Relaxed structures: Pbam Y4C5(110) on Fm-3m NaH(100)

2 cells of Y4C5(110) on 9 of NaH(100), with [001] along [01-3]; the film is strained by +4.3% and −2.1% in the plane and −0.6% along its normal. The learned potential PET-MAD placed the film on the substrate, for up to three pairs of terminations. DFT then relaxed up to 6 Å on each side of the interface, with the rest of the substrate held and the rest of the film rigid, and the same atoms of each slab alone.

The interface (40 C, 72 H, 72 Na and 32 Y atoms), relaxed in r2SCAN+rVV10:
216
Lattice="3.3651 6.7302 0 -13.4605 3.3651 0 0 0 43.2" pbc="T T F"
H -0.002 0.004 7.035
H -10.097 3.369 7.035
H -6.732 3.369 7.035
H -3.367 3.369 7.035
H -0.002 3.369 7.035
H -10.097 6.734 7.035
H -6.732 6.734 7.035
H -3.367 6.734 7.035
H -0.002 6.734 7.035
Na -5.045 1.683 7.056
Na -1.68 1.683 7.056
Na -11.775 5.048 7.056
Na -8.41 5.048 7.056
Na -5.045 5.048 7.056
Na -1.68 5.048 7.056
Na 1.685 5.048 7.056
Na -8.41 8.413 7.056
Na -5.045 8.413 7.056
H -5.045 1.69 9.431
H -1.68 1.69 9.431
Na -13.45 3.372 9.425
Na -10.085 3.372 9.425
Na -6.72 3.372 9.425
Na -3.355 3.372 9.425
Na 0.01 3.372 9.425
H -11.775 5.055 9.431
H -8.41 5.055 9.431
H -5.045 5.055 9.431
H -1.68 5.055 9.431
H 1.685 5.055 9.431
Na -10.085 6.737 9.425
Na -6.72 6.737 9.425
Na -3.355 6.737 9.425
Na 0.01 6.737 9.425
H -8.41 8.42 9.431
H -5.045 8.42 9.431
H 0 0 11.799
Na -5.048 1.683 11.799
Na -1.683 1.683 11.799
H -10.095 3.365 11.799
H -6.73 3.365 11.799
H -3.365 3.365 11.799
H 0 3.365 11.799
Na -11.778 5.048 11.799
Na -8.413 5.048 11.799
Na -5.048 5.048 11.799
Na -1.683 5.048 11.799
Na 1.683 5.048 11.799
H -10.095 6.73 11.799
H -6.73 6.73 11.799
H -3.365 6.73 11.799
H 0 6.73 11.799
Na -8.413 8.413 11.799
Na -5.048 8.413 11.799
Na 0 0 14.179
H -5.048 1.683 14.179
H -1.683 1.683 14.179
Na -10.095 3.365 14.179
Na -6.73 3.365 14.179
Na -3.365 3.365 14.179
Na 0 3.365 14.179
H -11.778 5.048 14.179
H -8.413 5.048 14.179
H -5.048 5.048 14.179
H -1.683 5.048 14.179
H 1.683 5.048 14.179
Na -10.095 6.73 14.179
Na -6.73 6.73 14.179
Na -3.365 6.73 14.179
Na 0 6.73 14.179
H -8.413 8.413 14.179
H -5.048 8.413 14.179
H 0 0 16.558
Na -5.048 1.683 16.558
Na -1.683 1.683 16.558
H -10.095 3.365 16.558
H -6.73 3.365 16.558
H -3.365 3.365 16.558
H 0 3.365 16.558
Na -11.778 5.048 16.558
Na -8.413 5.048 16.558
Na -5.048 5.048 16.558
Na -1.683 5.048 16.558
Na 1.683 5.048 16.558
H -10.095 6.73 16.558
H -6.73 6.73 16.558
H -3.365 6.73 16.558
H 0 6.73 16.558
Na -8.413 8.413 16.558
Na -5.048 8.413 16.558
Na 0 0 18.938
H -5.048 1.683 18.938
H -1.683 1.683 18.938
Na -10.095 3.365 18.938
Na -6.73 3.365 18.938
Na -3.365 3.365 18.938
Na 0 3.365 18.938
H -11.778 5.048 18.938
H -8.413 5.048 18.938
H -5.048 5.048 18.938
H -1.683 5.048 18.938
H 1.683 5.048 18.938
Na -10.095 6.73 18.938
Na -6.73 6.73 18.938
Na -3.365 6.73 18.938
Na 0 6.73 18.938
H -8.413 8.413 18.938
H -5.048 8.413 18.938
H -0.085 0.045 21.226
H -10.02 3.353 21.169
Na 1.735 4.992 21.219
Na -8.503 5.091 21.227
H -10.041 6.721 21.237
Na -1.703 1.72 21.326
H -0.105 3.409 21.318
Na -11.756 5.023 21.257
Na -8.402 8.484 21.312
Na -5.053 8.474 21.271
Na -5.116 1.706 21.372
H -6.752 3.432 21.449
Na -1.697 5.016 21.352
Na -5.006 5.081 21.434
H -0.104 6.799 21.416
H -3.44 3.367 21.484
H -6.634 6.708 21.483
H -3.347 6.734 21.488
H -11.973 5.024 23.325
H 1.805 5.095 23.337
H -8.349 8.443 23.483
Na 0.274 6.497 23.649
Na -10.06 10.023 23.68
Na 0.283 3.289 23.845
Na -7.06 3.789 23.769
Na -6.653 7.16 23.839
Na -10.115 7.002 23.903
H -5.012 5.138 24.235
H -2.235 1.656 24.354
H -6.088 1.88 24.384
H -1.174 4.998 24.387
Na -2.979 6.363 24.365
Na -3.95 3.069 24.459
Na -10.7 3.804 24.462
H -5.531 7.564 25.758
H -7.127 4.246 25.952
C 1.56 3.58 26.108
C -0.039 0.237 26.155
C -10.784 6.32 26.19
C -9.024 9.702 26.196
Y -7.106 2.109 26.617
Y -2.13 1.407 26.722
Y -0.541 4.774 26.729
Y -5.412 5.443 26.656
C -4.251 2.626 27.061
C -2.648 6.003 27.057
Y -8.829 5.172 27.215
Y -7.126 8.522 27.258
C -5.21 3.18 27.759
C -3.571 6.597 27.774
Y -10.718 8.475 27.824
Y -12.403 5.12 27.871
C -8.565 2.901 28.343
C -0.988 2.923 28.292
C -6.887 6.26 28.343
C 0.693 6.279 28.26
Y -3.093 4.086 28.891
C -10.246 5.991 28.95
Y -1.4 7.44 28.858
C -8.568 9.342 28.954
Y -6.673 4.014 29.512
Y -4.988 7.4 29.527
C -11.168 6.551 29.721
C -9.49 9.903 29.726
Y -1.559 1.093 29.995
Y 0.127 4.468 29.993
Y -10.085 3.746 30.093
Y -8.399 7.106 30.091
C -3.603 2.206 30.48
C -1.913 5.587 30.479
C -4.733 2.816 30.814
C -3.048 6.193 30.805
C -8.01 4.752 31.58
C -6.327 8.117 31.58
C -9.138 5.368 31.924
C -7.455 8.733 31.924
Y -2.669 3.832 32.321
Y -0.986 7.197 32.321
Y -11.2 6.488 32.415
Y -9.517 9.853 32.415
C -1.628 1.038 32.689
C 0.054 4.403 32.689
Y -6.052 3.54 32.905
Y -4.369 6.905 32.905
C -2.508 1.593 33.518
Y -9.643 3.506 33.54
C -0.825 4.958 33.518
Y -7.96 6.871 33.54
C -11.746 4.654 34.135
C -10.063 8.019 34.135
C -4.184 4.663 34.159
C -2.502 8.028 34.159
Y -0.374 2.459 34.62
C -7.478 4.351 34.619
Y 1.308 5.824 34.62
C -5.795 7.716 34.619
Y -3.923 2.373 35.239
Y -2.24 5.738 35.239
C -8.459 4.987 35.269
C -6.776 8.352 35.269
Y -10.538 6.155 35.649
Y -8.856 9.52 35.649
Y -7.438 2.173 35.727
Y -5.755 5.538 35.727
C -1.988 1.179 36.229
C -0.306 4.544 36.229
C -0.873 0.583 36.286
C 0.809 3.948 36.286

The strained slab of Pbam Y4C5(110) alone (40 C and 32 Y atoms), relaxed in r2SCAN+rVV10:
72
Lattice="3.3651 6.7302 0 -13.4605 3.3651 0 0 0 24" pbc="T T F"
C -0.17 0.35 6.893
C 1.513 3.716 6.893
C -10.841 6.472 6.946
C -9.159 9.837 6.946
Y -7.076 2.137 7.516
Y -5.394 5.503 7.516
Y -2.253 1.483 7.571
Y -0.57 4.848 7.571
C -4.315 2.663 7.935
C -2.633 6.028 7.935
Y -8.92 5.288 7.992
Y -7.237 8.653 7.992
C -5.305 3.305 8.546
C -3.623 6.67 8.546
Y -12.446 5.198 8.617
Y -10.764 8.563 8.617
C -8.616 2.987 9.037
C -6.933 6.352 9.037
C -1.036 2.982 9.082
C 0.646 6.348 9.082
Y -3.162 4.149 9.662
C -10.297 6.062 9.715
Y -1.479 7.514 9.662
C -8.615 9.428 9.715
Y -6.754 4.128 10.295
Y -5.071 7.493 10.295
C -12.887 3.24 10.53
C -11.204 6.606 10.53
Y -1.605 1.159 10.803
Y 0.077 4.524 10.803
Y -10.157 3.834 10.874
Y -8.474 7.199 10.874
C -3.668 2.287 11.298
C -1.985 5.652 11.298
C -4.802 2.897 11.593
C -3.12 6.262 11.593
C -8.077 4.832 12.366
C -6.394 8.198 12.366
C -9.205 5.449 12.709
C -7.522 8.814 12.709
Y -2.735 3.913 13.106
Y -1.053 7.278 13.106
Y -11.267 6.569 13.201
Y -9.584 9.934 13.201
C -1.695 1.119 13.475
C -0.013 4.484 13.475
Y -6.118 3.621 13.691
Y -4.436 6.986 13.691
C -2.575 1.674 14.304
Y -9.709 3.587 14.325
C -0.892 5.039 14.304
Y -8.027 6.952 14.325
C -11.812 4.735 14.92
C -4.251 4.744 14.944
C -10.13 8.1 14.92
C -2.569 8.11 14.944
Y -0.441 2.54 15.405
C -7.545 4.432 15.404
Y 1.242 5.905 15.405
C -5.862 7.797 15.404
Y -3.99 2.454 16.025
Y -2.307 5.819 16.025
C -8.525 5.068 16.054
C -6.843 8.433 16.054
Y -10.605 6.236 16.435
Y -8.923 9.601 16.435
Y -7.504 2.254 16.512
Y -5.822 5.619 16.512
C -2.055 1.26 17.014
C -0.373 4.625 17.014
C -0.94 0.664 17.072
C 0.743 4.029 17.072
